Relaxed crystal structures

Ni2GaAs (Pmn21), relaxed in r2SCAN:
{"group": "Pmn2_1", "cell": {"a": 3.438, "b": 5.365, "c": 5.803}, "sites": [["Ni", "2a", 0, 0.745, 0.19], ["Ni", "2a", 0, 0.2679, 0.3074], ["Ga", "2a", 0, 0.9492, 0.5901], ["As", "2a", 0, 0.4306, 0.9196]]}

Pd2GaAs (Pmn21), relaxed in r2SCAN:
{"group": "Pmn2_1", "cell": {"a": 3.582, "b": 5.748, "c": 6.295}, "sites": [["Pd", "2a", 0, 0.7554, 0.19], ["Pd", "2a", 0, 0.2575, 0.3108], ["Ga", "2a", 0, 0.9401, 0.5842], ["As", "2a", 0, 0.4255, 0.9284]]}

Ni3Ga2As (Pmn21), relaxed in r2SCAN:
{"group": "Pmn2_1", "cell": {"a": 9.933, "b": 5.436, "c": 5.903}, "sites": [["Ni", "2a", 0, 0.7414, 0.19], ["Ni", "4b", 0.3211, 0.7496, 0.1759], ["Ni", "2a", 0, 0.2665, 0.3112], ["Ni", "4b", 0.3266, 0.2661, 0.2938], ["Ga", "2a", 0, 0.9579, 0.5949], ["Ga", "4b", 0.3436, 0.9432, 0.5622], ["Ga", "2a", 0, 0.435, 0.9054], ["As", "4b", 0.3339, 0.433, 0.9192]]}

Rh2GaAs (Pmn21), relaxed in r2SCAN:
{"group": "Pmn2_1", "cell": {"a": 3.252, "b": 5.726, "c": 6.491}, "sites": [["Rh", "2a", 0, 0.7453, 0.2], ["Rh", "2a", 0, 0.2627, 0.2949], ["Ga", "2a", 0, 0.949, 0.559], ["As", "2a", 0, 0.4339, 0.9342]]}

CoNiGaAs (Pmn21), relaxed in r2SCAN:
{"group": "Pmn2_1", "cell": {"a": 3.338, "b": 5.359, "c": 5.907}, "sites": [["Co", "2a", 0, 0.7364, 0.19], ["Ni", "2a", 0, 0.2646, 0.2979], ["Ga", "2a", 0, 0.9527, 0.5761], ["As", "2a", 0, 0.4301, 0.9178]]}

CoNiGaAs (Pmn21), no spin, relaxed in r2SCAN:
{"group": "Pmn2_1", "cell": {"a": 3.365, "b": 5.314, "c": 5.885}, "sites": [["Co", "2a", 0, 0.7361, 0.19], ["Ni", "2a", 0, 0.2637, 0.2969], ["Ga", "2a", 0, 0.953, 0.5773], ["As", "2a", 0, 0.43, 0.9155]]}

Ni3Ga2As (Pnma), relaxed in r2SCAN:
{"group": "Pnma", "cell": {"a": 5.338, "b": 10.225, "c": 5.85}, "sites": [["Ni", "4c", 0.0088, 0.25, 0.1943], ["Ni", "8d", 0.0053, 0.5987, 0.1924], ["As", "4c", 0.1843, 0.25, 0.5628], ["Ga", "8d", 0.1967, 0.5739, 0.5948]]}

Pt3Ga2As (Pnma), relaxed in r2SCAN:
{"group": "Pnma", "cell": {"a": 5.698, "b": 11.119, "c": 6.172}, "sites": [["Pt", "4c", -0.0004, 0.25, 0.1968], ["Pt", "8d", 0.0006, 0.5852, 0.1938], ["As", "4c", 0.1782, 0.25, 0.5756], ["Ga", "8d", 0.1914, 0.5788, 0.5917]]}

Ni3Ga2As (P-6m2), relaxed in r2SCAN:
{"group": "P-6m2", "cell": {"a": 4.965, "c": 3.914}, "sites": [["Ni", "3j", 0.501, 0.499, 0], ["Ga", "1a", 0, 0, 0], ["Ga", "1d", "1/3", "2/3", 0.5], ["As", "1f", "2/3", "1/3", 0.5]]}

Ni3Ga2As (Pnma), relaxed in PBEsol:
{"group": "Pnma", "cell": {"a": 5.351, "b": 10.138, "c": 5.807}, "sites": [["Ni", "4c", 0.0101, 0.25, 0.1917], ["Ni", "8d", 0.0065, 0.5997, 0.1895], ["As", "4c", 0.1824, 0.25, 0.5625], ["Ga", "8d", 0.1955, 0.5737, 0.5961]]}

Ni6Ga3SiAs2 (Pmn21), relaxed in r2SCAN:
{"group": "Pmn2_1", "cell": {"a": 9.981, "b": 5.417, "c": 5.807}, "sites": [["Ni", "2a", 0, 0.7348, 0.19], ["Ni", "4b", 0.3341, 0.7426, 0.1976], ["Ni", "2a", 0, 0.2707, 0.3137], ["Ni", "4b", 0.3393, 0.275, 0.3174], ["Ga", "2a", 0, 0.9518, 0.5932], ["Ga", "4b", 0.3355, 0.9465, 0.5888], ["Si", "2a", 0, 0.4237, 0.9297], ["As", "4b", 0.3327, 0.4315, 0.929]]}

Ni6Ga3GeAs2 (Pmn21), relaxed in r2SCAN:
{"group": "Pmn2_1", "cell": {"a": 10.141, "b": 5.401, "c": 5.829}, "sites": [["Ni", "2a", 0, 0.7421, 0.19], ["Ni", "4b", 0.3285, 0.7464, 0.1855], ["Ni", "2a", 0, 0.2677, 0.3119], ["Ni", "4b", 0.332, 0.2687, 0.3047], ["Ga", "2a", 0, 0.9526, 0.5938], ["Ga", "4b", 0.3376, 0.9457, 0.5802], ["Ge", "2a", 0, 0.4292, 0.9156], ["As", "4b", 0.3336, 0.4317, 0.9208]]}

CoNi5Ga3GeAs2 (Pmn21), relaxed in r2SCAN:
{"group": "Pmn2_1", "cell": {"a": 9.935, "b": 5.428, "c": 5.891}, "sites": [["Co", "2a", 0, 0.7372, 0.19], ["Ni", "4b", 0.3291, 0.7435, 0.1796], ["Ni", "2a", 0, 0.2642, 0.3033], ["Ni", "4b", 0.3291, 0.269, 0.2979], ["Ga", "2a", 0, 0.9518, 0.5832], ["Ga", "4b", 0.3392, 0.9492, 0.569], ["Ge", "2a", 0, 0.4357, 0.9142], ["As", "4b", 0.3347, 0.4278, 0.9174]]}

Ni12Ga7GeAs4 (Pm), relaxed in r2SCAN:
{"group": "Pm", "cell": {"a": 5.42, "b": 10.029, "c": 5.869, "beta": 90.03}, "sites": [["Ni", "1a", 0.742, 0, 0.19], ["Ni", "1b", 0.2585, 0.5, 0.6973], ["Ni", "2c", 0.7516, 0.3238, 0.1836], ["Ni", "2c", 0.256, 0.1737, 0.6853], ["Ni", "1a", 0.2715, 0, 0.3116], ["Ni", "1b", 0.7375, 0.5, 0.8192], ["Ni", "2c", 0.2686, 0.3268, 0.3037], ["Ni", "2c", 0.7335, 0.1674, 0.8026], ["Ga", "1a", 0.9575, 0, 0.5908], ["Ga", "1b", 0.0474, 0.5, 0.1044], ["Ga", "2c", 0.9459, 0.3405, 0.576], ["Ga", "2c", 0.057, 0.1598, 0.0737], ["Ge", "1a", 0.4321, 0, 0.9147], ["Ga", "1b", 0.569, 0.5, 0.4149], ["As", "2c", 0.4361, 0.3346, 0.9243], ["As", "2c", 0.5714, 0.1671, 0.423]]}

Ni12Ga7GeAs4 (P-6m2), relaxed in r2SCAN:
{"group": "P-6m2", "cell": {"a": 9.95, "c": 3.904}, "sites": [["Ni", "3j", 0.0832, 0.9168, 0], ["Ni", "3j", 0.5838, 0.4162, 0], ["Ni", "6l", 0.5845, 0.9168, 0], ["Ga", "1c", "1/3", "2/3", 0], ["Ga", "3j", 0.8323, 0.1677, 0], ["Ga", "3k", 0.5004, 0.4996, 0.5], ["Ge", "1b", 0, 0, 0.5], ["As", "1f", "2/3", "1/3", 0.5], ["As", "3k", 0.1685, 0.8315, 0.5]]}

Ni12Ga7GeAs4 (P1), relaxed in r2SCAN:
{"group": "P1", "cell": {"a": 5.301, "b": 10.391, "c": 5.8, "alpha": 89.89, "beta": 89.97, "gamma": 90.06}, "sites": [["Ni", "1a", 0.009, 0.25, 0.194], ["Ni", "1a", 0.4872, 0.7454, 0.6971], ["Ni", "1a", 0.9932, 0.7441, 0.8085], ["Ni", "1a", 0.5088, 0.2479, 0.3067], ["Ni", "1a", 0.0078, 0.5976, 0.2023], ["Ni", "1a", 0.0051, 0.9004, 0.1935], ["Ni", "1a", 0.4917, 0.4045, 0.6933], ["Ni", "1a", 0.4945, 0.0961, 0.6934], ["Ni", "1a", 0.9925, 0.0961, 0.8094], ["Ni", "1a", 0.9964, 0.4051, 0.8065], ["Ni", "1a", 0.5046, 0.9037, 0.3114], ["Ni", "1a", 0.503, 0.5954, 0.3162], ["As", "1a", 0.1847, 0.2477, 0.567], ["As", "1a", 0.3172, 0.7503, 0.0714], ["As", "1a", 0.8106, 0.7514, 0.4373], ["As", "1a", 0.685, 0.2501, 0.9335], ["Ge", "1a", 0.1937, 0.5736, 0.5975], ["Ga", "1a", 0.1947, 0.924, 0.6025], ["Ga", "1a", 0.3043, 0.4236, 0.1009], ["Ga", "1a", 0.3032, 0.0738, 0.0983], ["Ga", "1a", 0.806, 0.074, 0.4027], ["Ga", "1a", 0.8024, 0.4228, 0.4018], ["Ga", "1a", 0.6958, 0.9226, 0.9018], ["Ga", "1a", 0.6938, 0.5728, 0.9148]]}
